Relaxed surfaces of Ba2YNbO6 (Fm-3m)

Miller indices refer to the conventional cell with roughly a = 8.4 Å. A slab's termination, or an adsorbate's site, needn't be the most stable one. Unless it was free, the lattice is the bulk crystal's, which may come from another functional.

A (100) slab (6 Ba, 3 Nb, 18 O and 3 Y atoms), relaxed in r2SCAN with the first 10 atoms held:
30
Lattice="5.9818 0 0 0 5.9818 0 0 0 26.4941" pbc="T T F"
Nb 0 0 12.13
O 1.411 1.411 12.13
O 4.571 1.411 12.13
Y 2.991 2.991 12.13
O 1.411 4.571 12.13
O 4.571 4.571 12.13
O 0 0 14.125
Ba 2.991 0 14.245
Ba 0 2.991 14.245
O 2.991 2.991 14.364
Y 0 0 7.888
O 1.6 1.6 7.965
O 4.382 1.6 7.965
O 1.6 4.382 7.965
O 4.382 4.382 7.965
Nb 2.991 2.991 8.084
Ba 2.991 0 9.915
Ba 0 2.991 9.915
O 2.991 2.991 9.944
O 0 0 10.067
Y 0 0 16.418
O 1.58 1.58 16.381
O 4.402 1.58 16.381
Nb 2.991 2.991 16.4
O 1.58 4.402 16.381
O 4.402 4.402 16.381
Ba 2.991 0 18.305
Ba 0 2.991 18.305
O 2.991 2.991 18.358
O 0 0 18.583

A (100) slab (12 Ba, 6 Nb, 36 O and 6 Y atoms), relaxed in r2SCAN:
60
Lattice="8.4596 0 0 0 8.4596 0 0 0 28.4894" pbc="T T F"
O 4.592 0 8.085
O 8.097 4.23 8.085
Ba 6.345 2.115 8.293
Ba 6.345 6.345 8.293
Nb 4.206 0 9.911
O 6.434 0 9.91
Nb 0.024 4.23 9.911
O 6.255 4.23 9.91
O 4.371 2.02 10.026
O 8.319 2.21 10.026
O 8.319 6.25 10.026
O 4.371 6.44 10.026
Y 0.138 0 10.146
Y 4.091 4.23 10.146
O 2.319 0 10.179
O 1.911 4.23 10.179
O 4.451 0 11.996
O 8.238 4.23 11.996
Ba 6.345 2.115 12.1
Ba 6.345 6.345 12.1
O 0.082 0 12.247
Ba 2.115 2.115 12.166
O 4.148 4.23 12.247
Ba 2.115 6.345 12.166
Nb 0.028 0 14.245
O 2.043 0 14.245
Y 4.283 0 14.245
O 6.535 0 14.245
O 0.06 1.985 14.245
O 4.169 2.245 14.245
O 2.187 4.23 14.245
Nb 4.202 4.23 14.245
O 6.154 4.23 14.245
Y 8.406 4.23 14.245
O 4.169 6.215 14.245
O 0.06 6.475 14.245
O 0.082 0 16.242
O 4.148 4.23 16.242
Ba 2.115 2.115 16.323
Ba 2.115 6.345 16.323
Ba 6.345 2.115 16.39
Ba 6.345 6.345 16.39
O 4.451 0 16.494
O 8.238 4.23 16.494
Y 0.138 0 18.344
O 2.319 0 18.311
O 1.911 4.23 18.311
Y 4.091 4.23 18.344
O 4.371 2.02 18.463
O 8.319 2.21 18.463
O 8.319 6.25 18.463
O 4.371 6.44 18.463
Nb 4.206 0 18.579
O 6.434 0 18.58
Nb 0.024 4.23 18.579
O 6.255 4.23 18.58
Ba 6.345 2.115 20.197
Ba 6.345 6.345 20.197
O 4.592 0 20.404
O 8.097 4.23 20.404

A (311) slab (8 Ba, 4 Nb, 24 O and 4 Y atoms), relaxed in r2SCAN with the first 15 atoms held:
40
Lattice="5.9818 0 0 -2.9909 9.9197 0 0 0 26.0026" pbc="T T F"
Y 2.991 0.902 11.124
O 2.991 7.265 11.654
O 1.411 2.331 11.798
O 4.571 2.331 11.798
Ba 0 7.214 11.762
Nb 0 3.607 12.4
Ba 0 0 13.037
O -1.411 4.883 13.001
O 1.411 4.883 13.001
O 0 9.869 13.146
Y 2.991 6.313 13.675
O 0 2.756 14.205
Ba 2.991 2.705 14.313
O -1.411 7.742 14.349
O 1.411 7.742 14.349
O 0.887 3.819 8.064
O 2.897 9.179 8.189
Ba 0.148 9.317 8.152
Y -0.021 5.517 8.656
O 3.238 1.682 9.121
O -1.903 6.586 9.127
Ba 0.036 1.781 9.19
O 1.303 7.036 9.258
Nb 2.983 8.117 9.764
Ba 2.847 4.363 10.231
O -1.43 9.226 10.388
O 1.647 9.37 10.627
O -0.047 4.548 10.653
Nb 0.025 9.054 15.04
Ba 0.002 5.598 15.416
O 1.544 0.415 15.625
O 4.499 0.365 15.63
O 2.974 5.518 15.788
Y 0.01 1.894 16.162
O -0.079 7.993 16.618
Ba 3.103 8.086 16.761
O 4.492 3.398 16.946
O 1.433 3.443 17.006
Nb 2.985 4.441 17.326
O 3.042 5.736 18.552

A (210) slab (12 Ba, 6 Nb, 36 O and 6 Y atoms), relaxed in r2SCAN with the first 24 atoms held:
60
Lattice="8.4596 0 0 -4.2298 9.4581 0 0 0 27.1497" pbc="T T F"
O 4.23 1.785 11.63
O 0 1.999 11.737
Ba -2.115 6.621 11.683
Ba 2.115 6.621 11.683
O 0 8.566 12.522
Nb 0 3.783 12.629
O 1.995 3.783 12.629
Y 4.23 3.783 12.629
O 6.464 3.783 12.629
O 4.23 8.459 12.736
O 0 5.568 13.521
Ba 2.115 0.946 13.575
Ba 6.345 0.946 13.575
O 4.23 5.782 13.628
O 0 2.891 14.414
O -2.234 7.566 14.521
Y 0 7.566 14.521
O 2.234 7.566 14.521
Nb 4.23 7.566 14.521
O 4.23 2.784 14.628
O 4.23 9.351 15.413
O 4.23 0.107 15.52
Ba -2.115 4.729 15.466
Ba 2.115 4.729 15.466
O 4.002 3.89 8.172
Ba 2.194 8.728 8.186
O 2.143 5.875 8.517
O -2.31 5.591 8.783
O -0.338 1.204 8.855
Y -0.044 5.781 8.938
O 4.442 0.847 9.021
Nb 4.185 5.536 8.958
Ba 2.184 2.507 9.507
O 4.07 7.487 9.542
Ba 6.289 2.719 9.797
O 0.048 7.595 9.883
Y 0.038 0.01 10.647
Nb 4.222 0.012 10.722
O -0.009 4.675 10.722
O 4.11 4.937 10.721
O 2.259 0.037 10.783
O 2.016 9.357 10.836
O 2.214 1.993 16.313
Nb 4.238 1.88 16.428
O 6.2 1.854 16.367
O 0.12 6.413 16.429
O 4.238 6.675 16.428
Y -0.038 1.882 16.503
O 4.181 3.754 17.267
Ba -2.059 8.631 17.353
O 0.159 3.863 17.608
Ba 2.045 8.843 17.643
O 4.018 1.045 18.128
Y 4.274 5.569 18.212
Nb 0.044 5.813 18.192
O 0.338 0.688 18.294
O -1.92 5.759 18.367
O 2.087 5.475 18.633
Ba 2.036 2.622 18.964
O 0.228 7.46 18.978

A (110) slab (8 Ba, 4 Nb, 24 O and 4 Y atoms), relaxed in r2SCAN:
40
Lattice="5.9818 0 0 0 8.4596 0 0 0 27.5945" pbc="T T F"
O 1.473 0 8.122
O 4.509 0 8.122
Nb 2.991 0 9.146
Ba 0 1.802 9.391
O 2.991 2.052 9.364
Y 2.991 4.23 9.431
O 2.991 6.408 9.364
Ba 0 6.658 9.391
O 1.365 4.23 10.716
O 4.617 4.23 10.716
O 1.583 0 10.864
O 4.399 0 10.864
Ba 2.991 2.011 12.216
Ba 2.991 6.448 12.216
O 0 2.244 12.251
Nb 0 4.23 12.265
O 0 6.215 12.251
Y 0 0 12.389
O 1.435 4.23 13.571
O 4.546 4.23 13.571
O 1.556 0 14.024
O 4.426 0 14.024
Y 2.991 4.23 15.206
Nb 2.991 0 15.33
O 2.991 1.985 15.343
O 2.991 6.474 15.343
Ba 0 2.219 15.379
Ba 0 6.241 15.379
O 1.408 4.23 16.73
O 4.574 4.23 16.73
O 1.626 0 16.878
O 4.356 0 16.878
Y 0 0 18.164
O 0 2.178 18.23
Ba 2.991 2.428 18.203
Ba 2.991 6.032 18.203
O 0 6.281 18.23
Nb 0 4.23 18.449
O 1.518 4.23 19.473
O 4.464 4.23 19.473
